Relaxed structures from a DFT study of a Ga dangling bond (backed by three As) near the interface of Al2O3 on In0.5Ga0.5As(110)

They can include metastable forms and reference structures, such as a clean host or a free molecule. Learned potentials proposed many of the starting structures, and made any amorphous part.

A periodic cell (Al120As108Ga60H8In48O180), relaxed in HSE06:
524
Lattice="11.849 12.4576 0 -11.849 12.4576 0 0.4713 -0.3127 30.4117" pbc="T T T"
As 1.656 4.137 0.15
As 1.656 16.594 0.15
As 1.633 8.237 0.192
As -4.487 8.261 0.183
As 7.362 8.261 0.183
As 1.633 20.694 0.192
As -10.21 12.448 0.31
As 1.639 12.448 0.31
As -4.034 16.596 0.431
As 7.815 16.596 0.431
Ga 3.103 6.198 0.491
Ga 3.103 18.655 0.491
Ga -2.772 14.363 0.647
Ga 9.077 14.363 0.647
Ga -2.948 6.452 0.661
Ga -2.9 10.022 0.725
Ga 8.949 10.022 0.725
Ga -2.948 18.91 0.661
Ga -9.113 10.304 0.826
Ga 2.736 10.304 0.827
As -4.093 12.278 0.831
As 7.756 12.278 0.831
Ga -9.081 14.563 0.875
Ga 2.768 14.563 0.875
H -3.269 12.292 2.105
H 8.58 12.292 2.105
In 0.235 4.137 2.359
In 0.283 8.224 2.44
In 0.235 16.595 2.359
In 0.283 20.682 2.44
In -5.779 8.217 2.471
In 6.07 8.217 2.471
In -11.672 12.367 2.493
In 0.177 12.367 2.493
In -5.724 16.628 2.501
In 6.125 16.628 2.501
As -1.348 2.039 2.625
As -1.4 6.204 2.556
As 4.451 6.173 2.582
As -1.387 10.248 2.638
As -7.429 10.264 2.609
As 4.42 10.264 2.609
As -1.348 14.496 2.625
As -7.375 14.578 2.627
As 4.474 14.578 2.627
As 4.451 18.63 2.582
As -1.4 18.661 2.556
As -1.387 22.706 2.638
In -5.993 12.401 2.697
In 5.856 12.401 2.697
As 1.702 4.121 4.577
Ga -2.802 6.189 4.632
As -4.207 8.246 4.587
As 1.746 8.222 4.619
As 7.642 8.246 4.587
As -10.115 12.401 4.62
As 1.735 12.401 4.62
Ga -2.835 14.479 4.644
Ga 9.014 14.479 4.644
As -4.177 16.568 4.616
As 1.702 16.579 4.577
As 7.672 16.568 4.616
Ga -2.802 18.647 4.632
As 1.746 20.68 4.619
Ga 3.136 6.156 4.659
Ga -8.769 10.308 4.693
Ga -2.842 10.317 4.655
Ga 3.08 10.308 4.693
Ga 9.007 10.317 4.655
As -4.237 12.405 4.666
As 7.612 12.405 4.666
Ga -8.774 14.512 4.694
Ga 3.075 14.512 4.694
Ga 3.136 18.613 4.659
As -1.468 2.02 6.713
In 0.124 4.1 6.67
As -1.466 6.176 6.717
As 4.473 6.166 6.727
In -5.782 8.24 6.69
In 6.067 8.24 6.69
In 0.123 8.25 6.672
As -7.37 10.325 6.722
As -1.465 10.337 6.706
As 4.479 10.325 6.722
In -11.714 12.411 6.693
In 0.135 12.411 6.693
As -1.468 14.478 6.713
In -5.775 16.557 6.707
In 0.124 16.558 6.67
In 6.074 16.557 6.707
As -1.466 18.634 6.717
As 4.474 18.624 6.727
In 0.123 20.708 6.672
As -1.465 22.794 6.705
In -5.793 12.416 6.774
In 6.056 12.416 6.774
As -7.391 14.492 6.753
As 4.458 14.492 6.753
As 1.698 4.102 8.775
Ga -2.827 6.173 8.8
Ga 3.074 6.174 8.768
As -4.189 8.251 8.773
As 1.707 8.255 8.757
As 7.66 8.251 8.773
Ga -8.764 10.325 8.764
Ga -2.83 10.334 8.774
Ga 3.085 10.325 8.764
Ga 9.019 10.334 8.774
As -10.132 12.406 8.78
As -4.196 12.413 8.837
As 1.717 12.406 8.78
As 7.653 12.413 8.837
Ga -8.775 14.492 8.821
Ga -2.823 14.482 8.8
Ga 3.074 14.492 8.821
Ga 9.026 14.482 8.8
As -4.194 16.553 8.797
As 1.698 16.56 8.775
As 7.655 16.553 8.798
Ga -2.827 18.631 8.8
Ga 3.074 18.632 8.768
As 1.707 20.712 8.757
As 4.463 6.172 10.809
In -5.792 8.24 10.846
In 6.057 8.24 10.846
As -7.364 10.33 10.794
As -1.481 10.337 10.839
As 4.485 10.33 10.794
As 4.463 18.629 10.809
As -1.481 22.794 10.839
In 0.131 -0.048 10.868
As -1.471 2.029 10.881
In 0.134 4.094 10.884
As -1.461 6.174 10.882
In 0.128 8.263 10.851
In -5.809 12.429 10.908
In 0.131 12.41 10.868
In 6.04 12.429 10.908
As -7.41 14.489 10.902
As -1.471 14.487 10.881
As 4.439 14.489 10.902
In -5.798 16.552 10.874
In 0.134 16.551 10.884
In 6.051 16.552 10.874
As -1.461 18.632 10.882
In 0.128 20.721 10.851
Ga -2.934 10.355 12.848
Ga 8.915 10.355 12.848
As 1.763 4.098 12.947
Ga -2.852 6.174 12.947
Ga 3.112 6.179 12.865
As 1.756 8.265 12.899
Ga -8.687 10.328 12.863
Ga 3.162 10.328 12.863
As -10.098 12.376 12.934
As 1.751 12.376 12.934
Ga -2.867 14.49 12.946
Ga 8.982 14.49 12.946
As 1.763 16.556 12.947
Ga -2.852 18.631 12.947
Ga 3.112 18.637 12.865
As 1.756 20.722 12.899
As -4.239 8.233 12.952
As 7.61 8.233 12.952
As -4.264 12.449 13.013
As 7.585 12.449 13.013
Ga -8.738 14.462 13.014
Ga 3.111 14.462 13.014
As -4.244 16.57 12.986
As 7.605 16.57 12.986
As -1.39 2.059 14.945
In 0.097 8.328 14.928
As -1.579 10.296 14.859
As -7.266 10.399 14.878
As 4.583 10.399 14.878
In 0.001 12.35 14.88
In 11.85 12.35 14.88
As -1.39 14.517 14.945
In 0.097 20.786 14.928
As -1.579 22.753 14.859
In 0.193 4.111 15.031
As -1.416 6.18 14.987
As 4.377 6.172 14.978
In -5.846 8.221 15.041
In 6.003 8.221 15.041
In 0.193 16.569 15.031
As -1.416 18.637 14.987
As 4.377 18.63 14.978
In -5.857 16.551 15.082
In 5.992 16.551 15.082
As -7.395 14.462 15.151
As 4.454 14.462 15.151
In -5.612 12.46 15.31
In 6.237 12.46 15.31
Ga 2.607 6.452 16.696
Ga -8.831 10.301 16.735
Ga 3.019 10.301 16.735
Ga 2.607 18.909 16.696
Ga -2.916 10.281 16.934
Ga 8.933 10.281 16.934
As -10.228 12.368 16.92
As 1.621 12.368 16.92
As -3.959 16.338 16.946
As 7.89 16.338 16.946
Ga -2.837 6.057 17
Ga -9.046 14.49 17.023
Ga 2.803 14.49 17.023
Ga -2.837 18.514 17
As 1.371 8.483 17.138
As 1.371 20.94 17.138
As -4.279 8.093 17.172
As 7.57 8.093 17.172
Ga -2.322 14.299 17.231
Ga 9.527 14.299 17.231
As 1.48 4.252 17.324
As 1.48 16.71 17.324
As -4.03 12.464 17.44
As 7.819 12.464 17.44
H -7.881 10.402 18.005
H 3.968 10.402 18.005
H -4.735 16.448 18.24
H 7.114 16.448 18.24
O 3.58 6.632 18.335
O -1.521 9.973 18.3
O 3.58 19.089 18.335
O -1.521 22.43 18.3
O -1.093 2.785 18.437
O -1.093 15.243 18.437
O -1.896 5.531 18.846
O -1.896 17.988 18.846
O -8.457 13.907 18.902
O 3.392 13.907 18.902
Al -0.555 4.393 19.056
O -1.391 12.904 19.075
O 10.458 12.904 19.075
O -6.871 16.514 19.146
O 4.978 16.514 19.147
Al -0.555 16.851 19.055
Al -0.866 11.321 19.223
Al 10.983 11.321 19.223
Al -9.755 12.591 19.289
Al 2.094 12.591 19.289
Al 3.79 5.278 19.41
Al 3.79 17.736 19.41
Al 3.858 7.843 19.578
Al -4.814 8.438 19.622
Al 7.035 8.438 19.622
O -6.689 9.021 19.586
O 5.16 9.021 19.586
Al 3.858 20.301 19.578
Al -2.116 9.092 19.736
O -3.805 9.864 19.696
O 8.044 9.864 19.696
O 0.795 11.164 19.733
Al -2.116 21.55 19.736
O 0.795 23.622 19.733
O -3.093 7.65 19.876
O -3.094 20.107 19.876
Al -0.702 1.795 19.952
Al -0.702 14.253 19.952
Al -7.834 15.133 19.999
Al 4.015 15.133 19.999
O -5.586 11.559 20.075
O 6.264 11.559 20.075
O 2.776 4.077 20.237
O 2.776 16.535 20.237
O 1.095 1.352 20.27
Al -2.855 6.016 20.252
Al -6.996 10.607 20.338
Al 4.853 10.607 20.338
O -8.651 11.273 20.255
O 3.198 11.273 20.255
O 1.095 13.81 20.27
Al -2.855 18.474 20.252
O 0.726 5.71 20.433
O 2.297 8.363 20.351
O -5.919 14.749 20.426
O 5.93 14.749 20.426
Al -5.618 16.466 20.408
Al 6.231 16.466 20.408
O 0.726 18.168 20.433
O 2.297 20.821 20.351
O -4.507 5.373 20.539
O 4.521 6.496 20.522
Al 1.888 10.101 20.542
O -4.507 17.831 20.539
O 4.521 18.954 20.522
Al 1.888 22.558 20.542
O -0.92 3.594 20.715
O -0.57 8.525 20.68
O -0.92 16.051 20.715
O -0.57 20.982 20.68
O -1.784 10.716 20.777
O 10.065 10.716 20.777
Al -3.755 11.188 20.775
Al 8.094 11.188 20.775
Al -5.539 13.124 20.769
Al 6.31 13.124 20.769
Al 0.791 7.392 20.912
Al 0.791 19.85 20.912
O -3.811 12.97 21.124
O 8.038 12.97 21.124
O -5.158 7.939 21.396
O 6.691 7.939 21.396
Al 1.659 4.614 21.495
Al 1.659 17.071 21.495
Al 5.93 6.315 21.609
Al 5.93 18.773 21.609
O -1.185 13.654 21.7
O 10.664 13.654 21.7
O -8.312 14.593 21.68
O 3.537 14.593 21.68
Al 1.844 1.782 21.795
Al 1.844 14.239 21.795
O -2.021 5.919 21.869
O -6.412 16.956 21.923
O 5.437 16.956 21.923
O -2.021 18.376 21.869
Al -0.671 9.933 21.983
Al -0.671 22.39 21.983
O -6.878 10.179 22.111
O 4.971 10.179 22.111
O -6.617 12.862 22.083
O 5.232 12.862 22.083
Al -1.633 4.185 22.233
O 1.186 9.951 22.157
Al -2.842 13.857 22.239
Al 9.007 13.857 22.239
Al -1.633 16.642 22.233
O 1.186 22.408 22.157
O -4.1 10.475 22.404
O 7.749 10.475 22.404
O 1.129 3.198 22.519
O 1.129 15.656 22.519
Al -5.402 9.247 22.552
Al 6.447 9.247 22.552
O -3.106 15.59 22.61
O 8.743 15.59 22.61
O 2.617 5.431 22.728
O 0.569 7.079 22.723
O 2.617 17.888 22.728
O 0.568 19.537 22.723
Al -1.22 7.141 23.002
O -10.443 12.957 22.965
O 1.406 12.957 22.965
Al -7.038 14.42 22.999
Al 4.811 14.42 22.999
Al -1.22 19.598 23.002
Al -0.389 12.872 23.063
Al 11.46 12.872 23.063
O 5.187 6.585 23.176
O -1.429 8.869 23.193
Al -7.098 11.599 23.243
Al 4.751 11.599 23.243
O 5.187 19.043 23.176
O -1.429 21.326 23.193
Al 4.313 5.022 23.341
O -0.813 11.232 23.299
O 11.036 11.232 23.299
Al 4.313 17.48 23.341
O -0.721 4.375 23.72
Al 1.958 9.658 23.723
O -2.912 12.885 23.718
O 8.937 12.885 23.718
O -0.721 16.832 23.72
Al 1.957 22.115 23.723
O 2.884 8.176 23.836
O 2.884 20.634 23.836
Al 1.958 6.614 23.921
O -5.407 14.416 23.89
O 6.442 14.416 23.89
Al 1.958 19.071 23.921
Al -3.9 11.38 23.957
Al 7.949 11.38 23.957
O -7.579 15.866 24.047
O 4.27 15.866 24.047
O -8.653 10.893 24.137
O 3.196 10.893 24.137
Al -4.257 15.747 24.112
Al 7.592 15.747 24.112
O -5.721 8.722 24.183
O 6.128 8.722 24.183
O -5.6 11.681 24.193
O 6.249 11.681 24.193
O -7.767 13.185 24.163
O 4.082 13.185 24.163
Al 0.462 2.986 24.299
Al 0.462 15.443 24.299
O -0.673 1.55 24.374
Al 4.519 7.641 24.405
O -0.673 14.008 24.374
Al 4.519 20.099 24.405
Al -9.51 13.017 24.489
Al 2.339 13.017 24.489
O -1.73 6.696 24.62
Al -1.136 10.033 24.602
O -1.73 19.154 24.62
Al -1.136 22.491 24.602
O -4.922 17.199 24.658
O 6.927 17.199 24.658
O 3.59 6.021 24.912
O 0.691 9.681 24.917
O 3.59 18.479 24.912
O 0.691 22.138 24.917
O 2.057 2.233 24.96
O -2.986 10.272 24.959
O 8.864 10.272 24.958
O 2.057 14.69 24.96
Al -2.347 13.731 25.229
Al 9.502 13.731 25.229
Al -0.619 5.327 25.26
Al -5.852 13.12 25.271
Al 5.997 13.12 25.271
Al -0.619 17.785 25.26
O 0.9 6.389 25.392
O -3.034 15.365 25.351
O 8.815 15.365 25.351
O 0.9 18.847 25.392
Al -8.161 15.24 25.579
Al 3.688 15.24 25.579
O 0.238 3.834 25.856
Al -5.302 8.494 25.899
Al 6.547 8.494 25.899
O 0.238 16.291 25.856
Al -8.532 11.028 25.976
Al 3.317 11.028 25.976
O -9.802 12.256 26.043
O 2.047 12.256 26.043
O -4.137 12.919 25.957
O 7.712 12.919 25.957
O -4.329 7 26.07
O -7.033 8.164 26.124
O 4.816 8.164 26.124
O -4.329 19.457 26.07
Al -2.58 7.019 26.151
Al -2.58 19.477 26.151
O -6.924 11.46 26.305
O 4.925 11.46 26.305
O -6.84 14.254 26.338
O 5.009 14.254 26.338
Al -5.004 17.756 26.287
Al 6.845 17.756 26.287
O -1.08 10.31 26.376
O -1.08 22.767 26.376
Al 3.775 5.607 26.642
Al 3.775 18.064 26.642
O 2.987 3.982 26.737
O 2.987 16.44 26.737
O -1.657 5.637 26.755
O 2.517 9.708 26.822
Al 0.65 9.942 26.77
Al -2.87 10.089 26.782
Al 8.979 10.089 26.782
O -1.657 18.095 26.755
O 2.517 22.165 26.822
Al 0.65 22.4 26.77
O -4.717 9.807 26.916
O 7.132 9.807 26.916
O -1.769 13.863 26.878
O 10.08 13.863 26.878
O 5.366 5.428 27.071
Al 1.176 6.811 27.139
O 5.366 17.886 27.071
Al 1.176 19.269 27.139
Al -2.873 15.496 27.154
Al 8.976 15.496 27.154
Al 1.317 3.663 27.251
O -2.403 8.36 27.275
Al 1.317 16.12 27.251
O -2.403 20.817 27.275
O 2.893 6.959 27.431
O 2.893 19.417 27.431
Al 3.732 8.562 27.511
O -4.127 16.75 27.483
O 7.722 16.75 27.483
Al 3.732 21.019 27.511
O 0.298 8.27 27.58
O 0.298 20.727 27.58
Al -6.095 10.724 27.682
Al 5.754 10.724 27.682
Al -3.933 12.789 27.719
Al 7.916 12.789 27.719
O 0.94 1.97 27.819
Al -10.093 12.772 27.826
Al 1.756 12.772 27.826
O 0.94 14.428 27.819
O 0.737 5.264 27.945
O 0.737 17.721 27.945
O -2.78 11.458 27.972
O 0.496 11.452 27.958
O 9.069 11.458 27.972
O 0.496 23.91 27.958
Al -6.891 13.655 28.08
Al 4.958 13.655 28.08
Al -0.768 1.847 28.236
O -8.457 12.998 28.243
O 3.392 12.998 28.243
Al -0.768 14.305 28.236
O -1.451 3.497 28.307
Al -0.998 5.199 28.341
O -5.568 12.323 28.292
O 6.281 12.322 28.292
O -3.811 14.435 28.272
O 8.038 14.435 28.272
O -1.451 15.954 28.308
Al -0.998 17.657 28.341
O -7.111 9.572 28.472
O 4.738 9.572 28.472
Al -1.19 8.244 28.611
Al -1.19 20.702 28.611
Al -1.131 11.472 28.774
Al 10.718 11.472 28.774
Al -4.9 15.762 28.855
Al 6.949 15.762 28.855
O -6.419 15.011 29.025
O 5.43 15.011 29.025
O -1.342 6.596 29.34
O -1.342 19.053 29.34
O -1.272 9.804 29.478
O -1.155 13.157 29.493
O 10.694 13.157 29.493
O -1.272 22.262 29.478
H 4.649 5.894 29.752
H 4.649 18.352 29.752
